Relaxed structures: Pm-3m PrB6(111) on P4/mmm BaNb7O9(001)

3 cells of PrB6(111) on 5 of BaNb7O9(001), with [10-1] along [110]; the film is strained by +1.4% and −2.5% in the plane and +0.4% along its normal. The learned potential PET-MAD placed the film on the substrate, for up to three pairs of terminations. DFT then relaxed up to 6 Å on each side of the interface, with the rest of the substrate held and the rest of the film rigid, and the same atoms of each slab alone.

The interface (90 B, 5 Ba, 35 Nb, 45 O and 15 Pr atoms), relaxed in r2SCAN+rVV10:
190
Lattice="4.1912 4.1912 0 -12.5736 8.3824 0 0 0 38.4" pbc="T T F"
O -2.102 2.096 7.613
O 2.09 2.096 7.613
O -6.293 6.287 7.613
O -2.102 6.287 7.613
O -6.293 10.478 7.613
Ba 0.002 0.002 7.719
Ba -4.19 4.193 7.719
Ba 0.002 4.193 7.719
Ba -8.381 8.384 7.719
Ba -4.19 8.384 7.719
O 0 2.099 9.548
O -2.097 4.191 9.548
O 2.094 4.191 9.548
O -8.383 6.29 9.548
O -4.192 6.29 9.548
O 0 6.29 9.548
O -10.48 8.383 9.548
O -6.289 8.383 9.548
O -2.098 8.383 9.548
O -8.383 10.481 9.548
Nb -2.095 2.097 9.66
Nb 2.096 2.097 9.66
Nb -6.287 6.288 9.66
Nb -2.095 6.288 9.66
Nb -6.287 10.479 9.66
Nb 0 2.093 11.655
Nb -6.285 4.19 11.655
O -4.191 4.19 11.741
Nb -2.094 4.189 11.655
O 0.001 4.19 11.741
Nb 2.098 4.189 11.655
O 4.192 4.19 11.741
Nb -8.383 6.285 11.655
Nb -4.192 6.285 11.655
Nb -0.001 6.285 11.655
Nb -10.476 8.381 11.655
O -8.382 8.381 11.741
Nb -6.285 8.381 11.655
O -4.191 8.381 11.741
Nb -8.383 10.476 11.655
O -2.097 4.19 13.737
O -8.382 10.478 13.745
Nb -2.083 2.078 13.786
O 0.003 2.091 13.778
Nb 2.087 2.095 13.786
O -6.29 4.196 13.777
O 2.098 4.186 13.803
O -8.378 6.282 13.78
Nb -6.282 6.285 13.799
O -4.19 6.293 13.807
Nb -2.102 6.302 13.783
O 0.005 6.288 13.761
O -10.479 8.38 13.788
O -6.282 8.379 13.776
Nb -6.275 10.477 13.787
O 0.001 0.004 15.834
O -4.186 4.204 15.804
Nb -2.076 4.203 15.841
O 0.025 4.197 15.81
O -8.393 8.368 15.811
Nb 0.015 2.099 15.941
Nb -6.282 4.204 15.936
Nb -8.396 6.272 15.946
Nb -0.001 6.295 15.895
Nb -6.298 8.362 15.928
O -4.196 8.369 15.853
Nb -8.387 10.472 15.86
Nb 2.107 4.198 15.988
Nb -4.195 6.286 16.001
Nb -10.48 8.371 15.957
O -2.106 4.226 17.815
O -8.408 10.47 17.829
Nb -2.038 2.212 17.915
Nb -1.987 6.263 17.912
O 0.044 6.316 17.917
O -2.063 8.339 17.937
Nb -6.393 10.41 17.919
O 0.037 2.103 17.957
Nb -6.338 6.243 17.988
O -8.447 6.327 17.963
O -6.329 8.35 17.959
O -10.428 8.36 18.014
Nb -10.449 10.472 17.983
O 2.063 4.244 18.064
O -4.167 6.254 18.082
B -0.807 3.151 20.266
B -2.393 3.491 20.305
B -6.41 4.542 20.294
B -1.289 4.709 20.327
B -7.726 10.161 20.31
B -9.345 10.55 20.325
B -6.805 6.116 20.418
B -3.764 9.165 20.434
B -8.203 11.706 20.352
Pr -9.292 7.646 20.65
Pr 1.79 4.594 20.694
Pr -3.909 6.093 20.694
B 0.169 2.178 21.129
B -3.761 3.089 21.107
B -1.224 7.727 21.096
B -11.962 8.891 21.106
B -10.713 10.112 21.138
B -0.819 6.046 21.15
B -6.365 7.494 21.181
B -5.131 8.721 21.181
B -6.791 9.165 21.166
B -0.109 1.175 22.569
B 1.128 2.439 22.586
B -4.442 3.829 22.569
B 0.18 6.333 22.574
B -1.519 6.793 22.57
B -5.404 7.745 22.622
B -7.082 8.194 22.628
B -10.991 9.135 22.578
B -5.837 9.434 22.618
Pr -1.462 3.771 23.097
Pr -8.426 10.763 23.084
Pr -7.015 5.207 23.159
B 1.545 3.719 23.566
B 2.795 4.963 23.551
B -4.031 5.117 23.555
B 1.1 5.412 23.58
B -2.789 6.373 23.561
B -9.618 6.531 23.571
B -4.48 6.808 23.597
B -8.375 7.774 23.577
B -10.068 8.214 23.582
B -2.091 1.482 25.002
B 2.54 3.984 24.99
B 0.849 4.426 25.008
B -3.044 5.379 24.991
B -4.736 5.815 25.011
B -8.641 6.787 25.004
B -3.486 7.065 25.011
B -10.329 7.226 25.012
B -9.085 8.475 25.012
Pr 0.908 1.424 25.472
Pr -0.489 7.012 25.472
Pr -6.077 8.409 25.472
B -1.684 2.772 25.982
B -0.44 4.015 25.985
B -2.118 4.453 25.99
B -6.028 5.412 25.985
B -7.707 5.85 25.99
B -3.081 8.36 25.982
B -8.669 9.757 25.982
B -7.425 11 25.985
B -9.104 11.438 25.99
B -0.705 3.038 27.425
B -2.392 3.475 27.429
B -6.294 4.436 27.425
B -1.141 4.725 27.429
B -6.73 6.122 27.429
B -3.789 9.064 27.429
B -7.691 10.024 27.425
B -9.378 10.461 27.429
B -8.127 11.71 27.429
Pr 1.845 4.672 27.863
Pr -3.743 6.069 27.863
Pr -9.331 7.466 27.863
B 0.228 2.106 28.422
B -3.695 3.07 28.408
B -0.736 6.028 28.406
B -6.324 7.425 28.406
B -1.169 7.694 28.422
B -5.092 8.659 28.408
B -11.913 8.822 28.406
B -6.758 9.091 28.422
B -10.68 10.056 28.408
B -0.02 1.132 29.897
B 1.2 2.353 29.901
B -4.388 3.75 29.901
B 0.235 6.293 29.881
B -1.417 6.72 29.897
B -5.354 7.69 29.881
B -7.005 8.117 29.897
B -10.942 9.087 29.881
B -5.785 9.338 29.901
Pr -1.4 3.722 30.227
Pr -6.988 5.119 30.227
Pr -8.386 10.707 30.227
B 1.645 3.738 30.644
B 2.788 4.877 30.645
B -3.943 5.135 30.644
B 1.237 5.287 30.637
B -2.801 6.274 30.645
B -9.532 6.532 30.644
B -4.351 6.684 30.637
B -8.389 7.671 30.645
B -9.94 8.081 30.637

The strained slab of Pm-3m PrB6(111) alone (90 B and 15 Pr atoms), relaxed in r2SCAN+rVV10:
105
Lattice="4.1912 4.1912 0 -12.5736 8.3824 0 0 0 24" pbc="T T F"
B -0.661 3.218 6.842
B -2.221 3.631 6.845
B -6.25 4.615 6.842
B -1.077 4.775 6.839
B -6.666 6.172 6.839
B -3.618 9.219 6.845
B -7.646 10.203 6.842
B -9.206 10.616 6.845
B -8.063 11.76 6.839
Pr 1.972 4.762 7.349
Pr -3.617 6.158 7.349
Pr -9.205 7.555 7.349
B -3.587 3.182 7.635
B -0.631 6.142 7.628
B -6.22 7.539 7.628
B -4.984 8.77 7.635
B -11.808 8.936 7.628
B -10.572 10.167 7.635
B 0.325 2.227 7.657
B -5.263 3.624 7.657
B -6.661 9.212 7.657
B 0.062 1.235 9.101
B 1.313 2.486 9.102
B -4.275 3.883 9.102
B 0.352 6.385 9.086
B -1.335 6.823 9.101
B -5.236 7.782 9.086
B -6.923 8.22 9.101
B -10.824 9.18 9.086
B -5.673 9.471 9.102
Pr -1.273 3.822 9.643
Pr -6.861 5.219 9.643
Pr -8.258 10.807 9.643
B -1.216 0.824 10.085
B 1.721 3.764 10.086
B -3.867 5.161 10.086
B 1.273 5.462 10.096
B -2.613 6.413 10.085
B -9.455 6.558 10.086
B -4.315 6.859 10.096
B -8.202 7.81 10.085
B -9.903 8.256 10.096
B -1.927 1.53 11.523
B 2.707 4.032 11.512
B 1.014 4.473 11.525
B -2.881 5.429 11.512
B -4.574 5.87 11.525
B -8.47 6.826 11.512
B -3.325 7.119 11.523
B -10.162 7.268 11.525
B -8.913 8.516 11.523
Pr 1.074 1.47 11.986
Pr -0.323 7.059 11.986
Pr -5.911 8.456 11.986
B -1.517 2.818 12.496
B -0.274 4.061 12.498
B -1.952 4.499 12.504
B -5.862 5.458 12.498
B -7.54 5.896 12.504
B -2.914 8.406 12.496
B -8.503 9.803 12.496
B -7.259 11.047 12.498
B -8.938 11.484 12.504
B -0.539 3.085 13.939
B -2.226 3.522 13.943
B -6.127 4.482 13.939
B -0.975 4.771 13.943
B -6.563 6.169 13.943
B -3.623 9.11 13.943
B -7.524 10.07 13.939
B -9.211 10.507 13.943
B -7.96 11.757 13.943
Pr 2.012 4.718 14.377
Pr -3.577 6.115 14.377
Pr -9.165 7.513 14.377
B 0.394 2.152 14.936
B -3.529 3.117 14.921
B -5.194 3.549 14.936
B -0.57 6.074 14.92
B -6.158 7.471 14.92
B -4.926 8.705 14.921
B -11.746 8.869 14.92
B -6.591 9.137 14.936
B -10.514 10.102 14.921
B 0.146 1.178 16.411
B 1.367 2.399 16.414
B -4.222 3.796 16.414
B 0.401 6.339 16.394
B -1.251 6.767 16.411
B -5.188 7.736 16.394
B -6.839 8.164 16.411
B -10.776 9.133 16.394
B -5.619 9.384 16.414
Pr -1.234 3.768 16.741
Pr -6.822 5.165 16.741
Pr -8.219 10.753 16.741
B 1.811 3.784 17.158
B 2.954 4.923 17.159
B -3.777 5.181 17.158
B 1.403 5.333 17.151
B -2.634 6.32 17.159
B -9.366 6.578 17.158
B -4.185 6.73 17.151
B -8.223 7.717 17.159
B -9.773 8.127 17.151

The interface (90 B, 5 Ba, 35 Nb, 45 O and 15 Pr atoms), relaxed in r2SCAN+rVV10:
190
Lattice="4.1912 4.1912 0 -12.5736 8.3824 0 0 0 38.4" pbc="T T F"
O -0.006 2.095 7.447
O -2.107 4.196 7.444
O 2.085 4.196 7.444
O -8.388 6.286 7.447
O -4.197 6.286 7.447
O -0.006 6.286 7.447
O -10.489 8.387 7.444
O -6.298 8.387 7.444
O -2.107 8.387 7.444
O -8.388 10.477 7.447
Nb -2.097 2.106 7.575
Nb 2.094 2.106 7.575
Nb -6.288 6.297 7.575
Nb -2.097 6.297 7.575
Nb -6.288 10.488 7.575
Nb -0.006 2.099 9.476
Nb -2.098 4.183 9.476
Nb 2.093 4.183 9.476
Nb -8.388 6.29 9.476
Nb -4.197 6.29 9.476
Nb -0.006 6.29 9.476
Nb -10.481 8.374 9.476
Nb -6.289 8.374 9.476
Nb -2.098 8.374 9.476
Nb -8.388 10.481 9.476
O -0.004 0.003 9.642
O -4.195 4.194 9.642
O -0.004 4.194 9.642
O -8.386 8.386 9.642
O -4.195 8.386 9.642
Nb -2.098 2.099 11.698
O -0.005 2.096 11.665
Nb 2.093 2.099 11.698
O -2.106 4.196 11.665
O 2.086 4.196 11.665
O -8.387 6.287 11.665
Nb -6.289 6.29 11.698
O -4.196 6.287 11.665
Nb -2.098 6.29 11.698
O -0.004 6.287 11.665
O -10.488 8.387 11.665
O -6.297 8.387 11.665
O -2.106 8.387 11.665
O -8.387 10.478 11.665
Nb -6.289 10.481 11.698
O -0.012 0.012 13.742
O -4.19 4.189 13.744
O -8.39 8.385 13.719
O -4.194 8.38 13.722
Nb -0.031 2.108 13.802
Nb -2.102 4.174 13.826
O -0.009 4.203 13.764
Nb 2.087 4.221 13.807
Nb -8.391 6.286 13.753
Nb -4.18 6.284 13.768
Nb 0.019 6.294 13.825
Nb -10.486 8.389 13.76
Nb -6.292 8.381 13.754
Nb -2.097 8.364 13.767
Nb -8.396 10.485 13.758
O -8.388 6.286 15.843
Nb -6.286 6.269 15.775
O -4.211 6.29 15.848
O -10.473 8.379 15.849
O -6.299 8.377 15.847
Nb -10.468 10.474 15.822
O -8.38 10.459 15.848
Nb -6.294 10.471 15.773
Nb -2.104 2.127 15.875
O -0.002 2.103 15.9
O -6.291 4.201 15.856
O -2.094 4.213 15.949
O 2.096 4.207 15.904
Nb -2.126 6.32 15.889
O -0.013 6.295 15.959
O -6.29 6.27 17.725
Ba -8.379 8.292 17.749
O -2.356 6.463 17.837
Ba -4.333 8.459 17.812
O -10.41 10.458 17.786
O -6.25 10.467 17.755
Ba -8.315 12.501 17.759
Ba 0.091 4.13 17.863
Ba -4.279 4.37 18.076
O -1.971 2.131 18.246
B -1.817 5.214 20.65
B -5.826 6.218 20.628
B -6.249 7.785 20.647
B 0.769 0.769 20.69
Pr -1.896 2.136 20.684
B -0.255 4.814 20.675
B -0.681 6.367 20.661
B -7.399 6.636 20.66
B -11.388 7.595 20.691
B -8.76 12.189 20.723
Pr -3.175 7.712 21.272
Pr -8.788 9.189 21.299
B -4.415 3.54 21.45
B -3.178 4.765 21.441
B 1.188 2.146 21.461
B 2.426 3.381 21.472
B 0.751 3.811 21.454
B -4.858 5.226 21.477
B -8.743 6.173 21.48
B -5.793 9.132 21.472
B -6.225 10.803 21.516
B 2.152 2.411 22.933
B 0.464 2.841 22.911
B -3.413 3.776 22.893
B 1.717 4.098 22.918
B -5.105 4.222 22.926
B -3.85 5.466 22.924
B -4.808 9.372 22.932
B -9.437 6.873 22.955
B -6.495 9.816 22.954
Pr -6.446 6.826 23.446
Pr -0.842 5.406 23.452
Pr -12.036 8.231 23.471
B -0.811 2.425 23.898
B -2.497 2.862 23.911
B 2.135 5.371 23.902
B -3.444 6.745 23.922
B -2.187 8.003 23.923
B -9.037 8.156 23.933
B -3.891 8.448 23.936
B -7.782 9.413 23.932
B -9.493 9.865 23.943
B -1.067 1.439 25.335
B -2.76 1.881 25.349
B -1.511 3.129 25.347
B -2.46 7.02 25.347
B -4.152 7.46 25.36
B -8.052 8.426 25.354
B -2.903 8.71 25.36
B -9.745 8.868 25.366
B -8.497 10.114 25.366
Pr 1.493 3.067 25.823
Pr -4.096 4.464 25.823
Pr -5.493 10.052 25.823
B -0.137 0.507 26.341
B -1.099 4.415 26.333
B 0.145 5.658 26.335
B -6.687 5.812 26.333
B -1.534 6.096 26.341
B -5.444 7.055 26.335
B -7.122 7.493 26.341
B -11.032 8.452 26.335
B -8.084 11.4 26.333
B -0.121 4.681 27.776
B -1.808 5.119 27.78
B -5.709 6.079 27.776
B -0.557 6.368 27.78
B -7.396 6.516 27.78
B -6.145 7.765 27.78
B -11.733 9.162 27.78
B -7.106 11.667 27.776
B -8.793 12.104 27.78
Pr -1.761 2.124 28.214
Pr -3.158 7.712 28.214
Pr -8.746 9.109 28.214
B 1.246 2.083 28.757
B 2.478 3.316 28.759
B -4.343 3.48 28.757
B 0.812 3.749 28.773
B -3.11 4.713 28.759
B -4.776 5.146 28.773
B -8.699 6.111 28.759
B -5.74 9.068 28.757
B -6.173 10.734 28.773
B 2.216 2.348 30.232
B 0.564 2.775 30.248
B -3.372 3.745 30.232
B -5.024 4.172 30.248
B -4.769 9.333 30.232
B -6.421 9.76 30.248
B 1.785 3.996 30.252
B -3.804 5.393 30.252
B -9.392 6.79 30.252
Pr -0.816 5.365 30.578
Pr -6.404 6.762 30.578
Pr -11.992 8.159 30.578
B -0.819 2.329 30.996
B -2.37 2.739 30.988
B 2.229 5.381 30.995
B -3.359 6.778 30.995
B -2.216 7.917 30.996
B -8.947 8.175 30.995
B -3.767 8.327 30.988
B -7.804 9.314 30.996
B -9.355 9.724 30.988
